Relaxed structures from a DFT study of randomly placed interstitial N atoms in Ir (Fm-3m); 2.9 per 100 lattice sites

They can include metastable forms, forms that only their symmetry keeps from distorting, and reference structures, such as a clean host or a free molecule. Many lattices were held, and may come from another functional. Learned potentials proposed many of the starting structures, and made any amorphous part.

A periodic cell (208 Ir and 6 N atoms), relaxed in PBEsol with the lattice free:
214
Lattice="3.8515 -9.6389 9.6538 3.85 -7.7186 -11.5912 13.5175 5.803 0.0048" pbc="T T T"
Ir 17.227 -2.065 -11.451
N 10.614 -4.809 -10.622
Ir 5.813 -7.698 -9.681
Ir 13.494 -3.859 -9.677
Ir 7.754 -5.771 -9.612
Ir 17.365 -3.885 -9.632
Ir 15.396 -1.913 -9.643
Ir 11.718 -5.919 -9.524
Ir 9.523 -3.705 -9.503
Ir 5.808 -9.628 -7.762
Ir 3.919 -7.679 -7.816
Ir 17.348 -5.815 -7.752
Ir 15.401 -3.918 -7.801
Ir 13.427 -1.937 -7.786
Ir 15.45 0.072 -7.804
Ir 9.685 -9.597 -7.712
Ir 7.727 -7.7 -7.721
Ir 11.594 -7.73 -7.69
Ir 5.789 -5.776 -7.722
Ir 9.665 -5.786 -7.703
Ir 13.537 -5.783 -7.696
Ir 7.703 -3.86 -7.672
Ir 11.572 -3.848 -7.716
Ir 15.442 -1.922 -6.16
Ir 17.421 -3.897 -5.938
Ir 13.381 0.135 -5.924
Ir 9.65 -11.535 -5.783
Ir 7.717 -9.623 -5.793
Ir 11.576 -9.644 -5.78
Ir 5.795 -7.699 -5.801
Ir 9.652 -7.709 -5.789
Ir 13.506 -7.716 -5.792
Ir 17.339 -7.715 -5.788
Ir 3.849 -5.793 -5.802
Ir 7.725 -5.775 -5.783
Ir 11.574 -5.793 -5.78
Ir 15.431 -5.785 -5.787
Ir 1.933 -3.875 -5.811
Ir 5.797 -3.86 -5.78
Ir 9.649 -3.859 -5.786
Ir 13.505 -3.846 -5.796
Ir 7.732 -1.912 -5.788
Ir 11.559 -1.927 -5.78
Ir 5.657 -11.449 -5.657
N 14.49 -0.96 -4.78
N 16.359 -2.834 -4.728
Ir 7.715 -11.562 -3.858
Ir 11.571 -11.569 -3.852
Ir 15.424 -11.526 -3.91
Ir 9.634 -9.636 -3.861
Ir 13.497 -9.637 -3.87
Ir 17.35 -9.626 -3.867
Ir 7.709 -7.712 -3.858
Ir 11.567 -7.732 -3.865
Ir 15.418 -7.709 -3.862
Ir 19.248 -7.683 -3.867
Ir 9.639 -5.793 -3.867
Ir 13.453 -5.834 -3.863
Ir 5.844 -5.736 -3.866
Ir 11.539 -3.892 -3.863
Ir 7.749 -3.826 -3.866
Ir 5.828 -1.93 -3.87
Ir 9.658 -1.912 -3.855
Ir 7.751 0.015 -3.853
Ir 11.577 0.014 -3.857
Ir 13.516 1.942 -3.865
Ir 9.672 -13.481 -3.835
Ir 5.784 -9.595 -3.833
Ir 17.31 -5.765 -3.831
Ir 3.908 -3.837 -3.845
Ir 4.006 -7.548 -3.696
Ir 15.248 -3.992 -3.702
Ir 13.358 -2.067 -3.706
Ir 15.601 0.157 -3.698
Ir 15.565 -13.35 -2.087
Ir 5.767 -11.587 -1.982
Ir 9.677 -7.711 -1.961
Ir 7.741 -5.747 -1.96
Ir 17.319 -3.833 -1.954
Ir 5.806 -0.026 -1.971
Ir 7.706 -13.478 -1.941
Ir 11.617 -13.446 -1.922
Ir 9.636 -11.556 -1.92
Ir 13.503 -11.535 -1.945
Ir 17.386 -11.523 -1.948
Ir 7.713 -9.632 -1.925
Ir 11.557 -9.633 -1.938
Ir 15.429 -9.626 -1.937
Ir 19.286 -9.61 -1.928
Ir 5.829 -7.687 -1.867
Ir 13.491 -7.724 -1.926
Ir 17.343 -7.697 -1.937
Ir 11.566 -5.793 -1.923
Ir 15.399 -5.833 -1.884
Ir 5.82 -3.85 -1.926
Ir 1.93 -3.819 -1.886
Ir 9.654 -3.845 -1.933
Ir 3.909 -1.961 -1.933
Ir 7.732 -1.921 -1.936
Ir 11.535 -1.926 -1.888
Ir 15.43 -1.914 -1.902
Ir 9.65 0.008 -1.927
Ir 13.51 0.01 -1.925
Ir 11.584 1.929 -1.939
Ir 13.516 3.861 -1.93
Ir 9.791 -15.274 -1.793
Ir 3.904 -5.747 -1.836
Ir 13.45 -3.893 -1.844
Ir 5.633 -9.779 -0.137
Ir 7.868 -7.559 -0.118
Ir 5.666 1.805 -0.144
Ir 7.715 -15.412 -0.03
Ir 9.641 -13.455 0.04
Ir 7.71 -11.567 0.004
Ir 11.543 -11.525 0.011
Ir 15.408 -11.548 -0.029
Ir 9.635 -9.624 0
Ir 13.482 -9.638 -0.016
Ir 17.353 -9.619 -0.016
Ir 3.842 -7.714 0.011
Ir 11.571 -7.711 0.006
Ir 15.406 -7.733 0.008
Ir 19.292 -7.675 -0.032
Ir 5.81 -5.753 0.034
Ir 13.481 -5.801 0.032
Ir 17.316 -5.801 -0.006
Ir 9.685 -5.737 0.013
Ir 15.422 -3.866 0.002
Ir 3.869 -3.831 0.023
Ir 7.735 -3.843 -0.009
Ir 11.567 -3.844 0.031
Ir 1.925 -1.93 0.008
Ir 5.811 -1.921 -0.01
Ir 9.638 -1.927 0.014
Ir 13.501 -1.923 -0.003
Ir 3.851 -0.017 -0.032
Ir 7.722 -0.003 -0.002
Ir 11.566 -0.01 -0.015
Ir 15.438 0.024 0.013
Ir 9.647 1.917 -0.007
Ir 13.503 1.93 -0.004
Ir 11.546 3.828 -0.013
N 6.743 -8.673 0.963
Ir 7.709 -13.49 1.923
Ir 5.777 -11.571 1.921
Ir 11.58 -9.619 1.931
Ir 15.387 -9.636 1.905
Ir 9.659 -7.695 1.948
Ir 13.494 -7.704 1.943
Ir 17.363 -7.672 1.888
Ir 7.734 -5.765 1.942
Ir 11.571 -5.773 1.944
Ir 15.426 -5.78 1.931
Ir 3.818 -5.744 1.931
Ir 13.5 -3.865 1.937
Ir 17.352 -3.853 1.931
Ir 1.915 -3.85 1.922
Ir 5.835 -3.84 1.903
Ir 9.641 -3.847 1.945
Ir 15.426 -1.958 1.893
Ir 3.866 -1.865 1.885
Ir 7.719 -1.917 1.936
Ir 11.572 -1.939 1.928
Ir 5.801 0.013 1.937
Ir 9.681 -0.036 1.929
Ir 13.464 -0.006 1.88
Ir 11.577 1.909 1.901
Ir 9.678 -11.583 1.951
Ir 13.501 -11.519 1.969
Ir 7.852 -9.771 2.073
Ir 5.645 -7.569 2.077
Ir 4.003 -3.687 3.711
Ir 15.276 -0.134 3.714
Ir 17.377 -5.777 3.849
Ir 7.724 -11.61 3.889
Ir 5.783 -9.653 3.863
Ir 9.699 -9.625 3.891
Ir 13.504 -9.619 3.881
Ir 3.808 -7.73 3.886
Ir 7.727 -7.71 3.867
Ir 11.579 -7.704 3.873
Ir 15.409 -7.673 3.863
Ir 9.637 -5.783 3.87
Ir 13.496 -5.772 3.86
Ir 5.805 -5.736 3.888
Ir 11.55 -3.863 3.864
Ir 7.721 -3.844 3.877
Ir 15.429 -3.85 3.855
Ir 13.449 -1.964 3.851
Ir 9.648 -1.928 3.87
Ir 11.585 0.004 3.856
N 2.874 -4.807 4.771
Ir 7.76 -9.65 5.745
Ir 5.779 -11.618 5.751
Ir 5.808 -7.741 5.766
Ir 9.66 -7.705 5.79
Ir 13.512 -7.685 5.791
Ir 7.714 -5.77 5.794
Ir 11.576 -5.773 5.792
Ir 15.449 -5.768 5.777
Ir 9.65 -3.843 5.794
Ir 13.5 -3.846 5.777
Ir 17.36 -3.849 5.784
Ir 11.571 -1.911 5.781
Ir 15.389 -1.931 5.765
Ir 4.001 -5.871 5.89
Ir 5.924 -9.789 7.569
Ir 3.703 -7.624 7.63
Ir 7.7 -7.698 7.674
Ir 11.581 -7.705 7.712
Ir 9.644 -5.766 7.713
Ir 13.54 -5.778 7.683
Ir 15.428 -3.855 7.712
N 4.854 -8.694 8.714

A periodic cell (208 Ir and 6 N atoms), relaxed in PBEsol with the lattice free:
214
Lattice="3.8582 -7.7194 -11.5799 -11.585 3.863 -7.7257 7.7185 11.58 -3.8598" pbc="T T T"
Ir -3.893 1.891 -21.217
Ir -2.04 3.708 -21.06
Ir 0.141 5.932 -21.091
Ir -7.708 -3.837 -19.306
Ir -5.783 -1.934 -19.29
Ir -3.869 -0.009 -19.298
Ir -1.934 1.892 -19.255
Ir -3.897 3.845 -19.258
Ir 0.004 3.86 -19.286
Ir -1.935 5.8 -19.294
Ir 1.955 5.789 -19.266
Ir -0.005 7.768 -19.276
Ir -5.76 -3.825 -17.371
Ir -7.715 -1.919 -17.375
Ir -3.867 -1.913 -17.386
Ir -5.799 0.008 -17.371
Ir -1.935 0.001 -17.361
Ir 1.91 0.012 -17.372
Ir -3.873 1.928 -17.367
Ir -0.019 1.93 -17.363
Ir 3.812 1.951 -17.396
Ir 5.742 3.835 -17.389
Ir -1.934 3.868 -17.371
Ir 1.914 3.879 -17.374
Ir -3.868 5.782 -17.373
Ir -0.032 5.808 -17.395
Ir 3.864 5.78 -17.381
Ir -1.929 7.727 -17.366
Ir 1.906 7.717 -17.384
Ir -0.003 9.668 -17.37
Ir -0.156 -3.701 -15.586
Ir -5.802 -1.919 -15.454
Ir -1.996 -1.928 -15.477
Ir -3.905 0.025 -15.482
Ir 1.956 1.939 -15.477
Ir 5.773 1.897 -15.478
Ir -0.012 3.9 -15.483
Ir 3.848 3.86 -15.453
Ir -5.788 5.786 -15.451
Ir 1.887 5.8 -15.482
Ir -3.848 7.703 -15.455
Ir 3.832 7.726 -15.527
Ir 1.914 9.654 -15.461
Ir -3.87 -3.864 -15.447
Ir 1.924 -1.914 -15.448
Ir -7.715 0.01 -15.439
Ir -0.004 0.005 -15.443
Ir 3.85 0.003 -15.444
Ir -5.8 1.945 -15.44
Ir -1.94 1.936 -15.444
Ir -3.861 3.858 -15.44
Ir 7.716 3.857 -15.446
Ir -1.937 5.793 -15.448
Ir 5.751 5.796 -15.41
Ir -0.012 7.73 -15.444
Ir -1.917 9.656 -15.44
N 0.956 -4.808 -14.493
Ir -2.079 -0.128 -13.655
Ir 0.13 2.073 -13.647
Ir 5.919 3.718 -13.632
Ir 3.711 5.946 -13.646
Ir -3.866 9.614 -13.555
Ir -1.906 11.599 -13.558
Ir -1.941 -3.859 -13.52
Ir -3.912 -1.938 -13.539
Ir 0.01 -1.923 -13.512
Ir 3.856 -1.893 -13.459
Ir -5.789 0.01 -13.525
Ir 1.925 -0.003 -13.505
Ir 5.794 0.008 -13.501
Ir -7.723 1.936 -13.511
Ir -3.873 1.946 -13.516
Ir 3.856 1.919 -13.509
Ir 7.762 1.924 -13.454
Ir -5.791 3.881 -13.512
Ir -1.934 3.864 -13.517
Ir 1.956 3.892 -13.512
Ir 9.666 3.867 -13.501
Ir -3.855 5.781 -13.516
Ir -0.013 5.785 -13.514
Ir 7.745 5.783 -13.509
Ir -5.758 7.678 -13.52
Ir -1.936 7.709 -13.523
Ir 5.835 7.681 -13.498
Ir 1.877 7.753 -13.51
Ir -0.016 9.662 -13.515
Ir -0.146 -5.915 -13.388
Ir 2.057 -3.725 -13.363
N -0.966 0.959 -12.539
N 4.812 4.835 -12.539
N 2.889 10.619 -12.549
Ir -3.721 11.441 -11.73
Ir 1.938 -5.792 -11.57
Ir 0 -3.863 -11.571
Ir -1.905 -1.939 -11.625
Ir 5.796 -1.933 -11.561
Ir -7.741 0.001 -11.626
Ir -3.872 0.004 -11.587
Ir 3.866 0.001 -11.572
Ir -9.639 1.929 -11.597
Ir 1.896 1.897 -11.575
Ir 5.8 1.917 -11.569
Ir -5.797 1.969 -11.621
Ir -7.728 3.875 -11.589
Ir -3.906 3.9 -11.587
Ir -0.006 3.868 -11.579
Ir 7.739 3.868 -11.561
Ir -5.806 5.804 -11.583
Ir -1.948 5.778 -11.58
Ir 1.922 5.786 -11.578
Ir 9.665 5.794 -11.578
Ir -3.874 7.712 -11.596
Ir -0.035 7.674 -11.591
Ir 3.855 7.718 -11.575
Ir 7.763 7.738 -11.566
Ir -5.788 9.636 -11.588
Ir -1.911 9.608 -11.591
Ir -0.018 11.588 -11.585
Ir -1.931 13.522 -11.585
Ir 3.894 -3.87 -11.543
Ir 1.969 -1.935 -11.516
Ir 0.135 -0.146 -11.425
Ir -2.075 2.072 -11.439
Ir 3.724 3.712 -11.44
Ir 5.936 5.921 -11.434
Ir 1.782 9.513 -11.445
N -4.818 12.541 -10.611
Ir -3.721 -2.07 -9.792
Ir -5.936 0.146 -9.791
Ir -7.761 1.975 -9.661
Ir -9.666 3.873 -9.66
Ir -5.806 3.877 -9.656
Ir 5.8 3.854 -9.652
Ir -7.727 5.791 -9.654
Ir -3.871 5.801 -9.653
Ir -5.798 7.724 -9.656
Ir -1.956 7.712 -9.671
Ir -3.86 9.641 -9.66
Ir 3.866 9.655 -9.657
Ir -1.934 11.578 -9.654
Ir 1.918 11.599 -9.665
Ir -0.015 13.514 -9.659
Ir 1.941 -3.864 -9.633
Ir 0.006 -1.961 -9.598
Ir 3.873 -1.929 -9.626
Ir -1.928 0.002 -9.649
Ir 1.969 0.006 -9.594
Ir 5.784 -0.008 -9.625
Ir -3.902 1.942 -9.617
Ir -0.005 1.934 -9.632
Ir 3.883 1.874 -9.621
Ir -1.933 3.899 -9.612
Ir 1.888 3.852 -9.623
Ir -0.022 5.785 -9.643
Ir 3.855 5.783 -9.641
Ir 7.778 5.787 -9.615
Ir 1.929 7.676 -9.623
Ir 5.796 7.758 -9.622
Ir -0.058 9.648 -9.64
Ir 3.861 3.826 -7.755
Ir 5.832 5.787 -7.766
Ir -0.054 7.721 -7.758
Ir 1.911 9.681 -7.783
Ir -1.921 -1.948 -7.727
Ir 1.952 -1.925 -7.703
Ir 0.009 0.001 -7.722
Ir 3.875 -0.003 -7.683
Ir -5.819 1.947 -7.732
Ir 1.95 1.929 -7.716
Ir -1.898 1.968 -7.718
Ir -7.737 3.872 -7.739
Ir -3.871 3.873 -7.724
Ir 0.003 3.876 -7.701
Ir -5.804 5.8 -7.734
Ir -1.949 5.816 -7.722
Ir 1.928 5.772 -7.719
Ir -3.877 7.732 -7.731
Ir 3.859 7.716 -7.729
Ir 7.728 7.723 -7.722
Ir -1.963 9.658 -7.722
Ir 5.792 9.657 -7.71
Ir -0.018 11.574 -7.737
Ir 3.841 11.575 -7.743
Ir 1.912 13.514 -7.731
Ir -3.725 0.14 -7.582
Ir 1.783 7.851 -5.955
Ir 4.004 5.649 -5.933
Ir 1.936 -3.857 -5.796
Ir 0.019 -1.927 -5.787
Ir -1.884 -0.042 -5.794
Ir 1.94 -0.004 -5.791
Ir 0.041 1.931 -5.82
Ir 3.865 1.935 -5.785
Ir -3.879 1.976 -5.77
Ir 1.931 3.847 -5.786
Ir -5.836 3.858 -5.839
Ir -1.944 3.88 -5.794
Ir -3.869 5.832 -5.837
Ir -0.013 5.789 -5.793
Ir 5.807 7.714 -5.81
Ir 3.834 9.653 -5.839
Ir 7.731 9.657 -5.806
Ir 5.8 11.627 -5.837
N 2.892 6.757 -4.836
Ir -1.796 1.8 -4.012
Ir 5.699 9.806 -4.012
Ir 0.046 -0.028 -3.864
Ir 1.934 1.931 -3.854
Ir -0.03 3.831 -3.867
Ir 3.854 3.857 -3.854
Ir 1.79 5.658 -3.717
Ir 4.007 7.846 -3.729
Ir -0.01 1.927 -1.931
Ir 1.923 3.816 -1.893

A periodic cell (208 Ir and 6 N atoms), relaxed in PBEsol with the lattice free:
214
Lattice="-0.0103 11.5742 -7.7145 0.0025 -7.7291 -11.5911 -15.4421 0.0111 -0.0041" pbc="T T T"
Ir -15.44 1.889 -17.418
Ir -11.572 1.913 -17.38
Ir -7.731 1.92 -17.374
Ir -3.884 1.895 -17.388
Ir -13.508 3.819 -17.444
Ir -9.641 3.839 -17.38
Ir -1.955 3.843 -17.392
Ir -5.816 3.85 -17.395
Ir -13.371 5.609 -15.553
Ir -11.585 -0.011 -15.459
Ir -3.875 -0.032 -15.464
Ir -0.01 -0.026 -15.468
Ir -13.51 1.917 -15.475
Ir -9.647 1.901 -15.456
Ir -1.932 1.857 -15.517
Ir -15.435 3.775 -15.546
Ir -3.913 3.809 -15.523
Ir -5.813 5.782 -15.467
Ir -1.933 5.792 -15.545
Ir -7.737 -0.018 -15.44
Ir -5.811 1.921 -15.45
Ir -11.529 3.798 -15.448
Ir -7.734 3.855 -15.445
Ir -9.654 5.785 -15.45
N -14.349 6.927 -14.568
Ir -2.02 3.691 -13.7
Ir -15.427 5.647 -13.676
Ir -3.742 5.68 -13.705
Ir -9.613 -3.861 -13.556
Ir -0.045 -1.941 -13.567
Ir -5.808 -0.057 -13.559
Ir -13.505 0.02 -13.561
Ir -15.428 1.919 -13.555
Ir -7.775 1.919 -13.55
Ir -13.521 -3.859 -13.529
Ir -5.799 -3.872 -13.53
Ir -1.943 -3.862 -13.528
Ir -7.731 -1.953 -13.531
Ir -11.589 -1.933 -13.523
Ir -3.873 -1.944 -13.533
Ir -9.665 -0.024 -13.518
Ir -1.941 -0.006 -13.536
Ir -11.568 1.902 -13.52
Ir -3.898 1.886 -13.546
Ir -13.473 3.794 -13.51
Ir -9.657 3.84 -13.517
Ir -5.815 3.856 -13.532
Ir -11.563 5.766 -13.508
Ir -7.737 5.782 -13.517
N -4.827 6.768 -12.547
N -1.067 4.735 -12.398
Ir -15.302 7.546 -11.754
Ir -11.443 -4.008 -11.739
Ir -13.66 -1.793 -11.735
Ir -5.94 1.79 -11.741
Ir -3.745 3.997 -11.718
Ir -3.862 -7.707 -11.58
Ir -0.005 -7.697 -11.572
Ir -13.498 -5.779 -11.602
Ir -9.598 -5.829 -11.607
Ir -5.795 -5.792 -11.599
Ir -1.943 -5.785 -11.598
Ir -7.715 -3.866 -11.599
Ir -3.883 -3.86 -11.615
Ir -0.013 -3.86 -11.609
Ir -9.655 -1.951 -11.594
Ir -5.797 -1.939 -11.603
Ir -1.945 -1.929 -11.608
Ir -11.569 -0.025 -11.584
Ir -7.756 -0.042 -11.593
Ir -3.875 -0.01 -11.612
Ir -0.043 0.033 -11.6
Ir -13.463 1.867 -11.586
Ir -9.661 1.909 -11.577
Ir -1.942 1.913 -11.603
Ir -11.565 3.84 -11.585
Ir -7.777 3.828 -11.589
Ir -13.459 5.739 -11.584
Ir -9.653 5.797 -11.572
Ir -7.745 7.727 -11.566
Ir -11.521 7.72 -11.523
Ir -15.289 3.681 -11.42
Ir -5.955 5.67 -11.439
Ir -2.088 5.959 -11.379
Ir -3.78 7.907 -11.411
N -12.542 -2.893 -10.632
N -4.862 2.907 -10.615
N -0.95 8.658 -10.625
Ir -11.534 -5.811 -9.687
Ir -7.712 -5.801 -9.671
Ir -3.884 -5.778 -9.679
Ir -0.025 -5.825 -9.695
Ir -9.644 -3.872 -9.682
Ir -5.798 -3.856 -9.674
Ir -1.98 -3.85 -9.72
Ir -7.735 -1.934 -9.679
Ir -3.877 -1.91 -9.685
Ir -0.006 -1.895 -9.703
Ir -9.625 0.03 -9.653
Ir -5.802 0.009 -9.672
Ir -1.908 -0.025 -9.669
Ir -13.506 7.707 -9.658
Ir -13.508 0.002 -9.643
Ir -15.435 1.893 -9.605
Ir -11.578 1.924 -9.643
Ir -7.73 1.929 -9.649
Ir -13.458 3.854 -9.605
Ir -9.668 3.852 -9.644
Ir -1.926 3.853 -9.632
Ir -15.434 5.785 -9.643
Ir -11.575 5.782 -9.644
Ir -7.804 5.822 -9.595
Ir -3.944 5.772 -9.565
Ir -9.655 7.736 -9.616
Ir -5.826 7.737 -9.622
Ir -11.583 9.659 -9.643
Ir -7.733 9.655 -9.638
Ir -3.896 9.706 -9.58
Ir -13.639 -3.999 -9.53
Ir -11.445 -1.794 -9.51
Ir -3.729 1.806 -9.528
Ir -5.966 3.978 -9.462
Ir -15.302 9.787 -9.513
Ir -2.062 7.624 -9.428
Ir -0.171 -3.675 -7.866
Ir -7.749 -3.86 -7.773
Ir -3.873 -3.839 -7.757
Ir -5.808 -1.897 -7.777
Ir -11.534 -3.862 -7.731
Ir -13.501 -1.901 -7.713
Ir -9.605 -1.918 -7.695
Ir -1.999 -1.881 -7.716
Ir -15.435 -0.005 -7.709
Ir -7.718 0.02 -7.73
Ir -3.896 -0.003 -7.706
Ir -11.573 0.051 -7.68
Ir -13.502 1.934 -7.704
Ir -9.659 1.947 -7.704
Ir -5.81 1.927 -7.709
Ir -1.898 1.936 -7.693
Ir -3.872 3.844 -7.696
Ir -15.437 3.855 -7.707
Ir -11.576 3.868 -7.697
Ir -7.785 3.86 -7.658
Ir -1.931 5.727 -7.676
Ir -13.517 5.788 -7.721
Ir -9.688 5.797 -7.694
Ir -15.433 7.709 -7.71
Ir -11.585 7.723 -7.717
Ir -7.74 7.731 -7.689
Ir -3.931 7.718 -7.657
Ir -13.475 9.625 -7.701
Ir -9.656 9.652 -7.719
Ir -5.806 9.655 -7.696
Ir -1.945 9.67 -7.693
Ir -7.723 11.566 -7.724
Ir -5.834 5.827 -7.646
Ir -5.941 -3.711 -5.935
Ir -9.633 -3.856 -5.794
Ir -1.937 -3.862 -5.804
Ir -15.434 -1.913 -5.782
Ir -11.499 -1.862 -5.803
Ir -7.747 -1.88 -5.775
Ir -3.907 -1.914 -5.818
Ir -13.509 0.017 -5.778
Ir -9.637 0.042 -5.786
Ir -5.801 0.005 -5.784
Ir -1.925 0.047 -5.821
Ir -15.433 1.944 -5.774
Ir -7.719 1.947 -5.782
Ir -3.865 1.935 -5.787
Ir -11.587 1.962 -5.774
Ir -5.794 3.849 -5.793
Ir -1.934 3.839 -5.766
Ir -13.518 3.865 -5.783
Ir -9.677 3.872 -5.761
Ir -11.597 5.792 -5.777
Ir -7.75 5.796 -5.764
Ir -3.883 5.78 -5.777
Ir -0.005 5.776 -5.785
Ir -13.507 7.71 -5.792
Ir -9.667 7.723 -5.781
Ir -1.942 7.688 -5.809
Ir -13.272 -3.663 -5.658
Ir -5.829 7.726 -5.749
Ir -2.033 -1.763 -4
Ir -9.637 -1.912 -3.854
Ir -15.424 0.032 -3.855
Ir -11.563 0.011 -3.865
Ir -7.728 0.02 -3.864
Ir -9.649 1.938 -3.867
Ir -5.806 1.944 -3.863
Ir -13.495 1.951 -3.856
Ir -7.719 3.867 -3.872
Ir -3.865 3.856 -3.859
Ir -0.008 3.86 -3.859
Ir -13.521 5.797 -3.863
Ir -9.663 5.788 -3.856
Ir -5.807 5.769 -3.871
Ir -1.953 5.781 -3.874
Ir -13.489 -1.87 -3.816
Ir -5.815 -1.9 -3.845
Ir -3.897 0.042 -3.849
Ir -1.931 1.92 -3.845
Ir -11.596 3.88 -3.845
Ir -11.563 1.915 -1.973
Ir -9.639 0.003 -1.933
Ir -5.798 0.018 -1.928
Ir -1.929 0.019 -1.916
Ir -13.47 0.058 -1.927
Ir -7.712 1.93 -1.944
Ir -3.87 1.942 -1.934
Ir -0.001 1.939 -1.927
Ir -11.565 0.004 -0.01
